Relaxed structures from a DFT study of gaseous Mo(O)H; name: hydridooxomolybdenum

They can include metastable forms and fragments. An ion may have rearranged or come apart. Learned potentials proposed many of the starting structures.

The neutral form of Mo(O)H (1 H, 1 Mo and 1 O atoms, quartet), relaxed in ωB97X-D3(BJ):
3
pbc="F F F"
Mo -0.372 0.296 -0.313
O -0.627 -1.336 -0.154
H 0.999 1.04 0.467

The cation of Mo(O)H (1 H, 1 Mo and 1 O atoms, charge +1, triplet), relaxed in ωB97X-D3(BJ):
3
pbc="F F F"
Mo -0.426 0.37 -0.348
O -0.537 -1.216 -0.138
H 0.963 0.847 0.486

The anion of Mo(O)H (1 H, 1 Mo and 1 O atoms, charge -1, quintet), relaxed in ωB97X-D3(BJ):
3
pbc="F F F"
Mo -0.398 0.276 -0.335
O -0.578 -1.42 -0.1
H 0.977 1.144 0.435
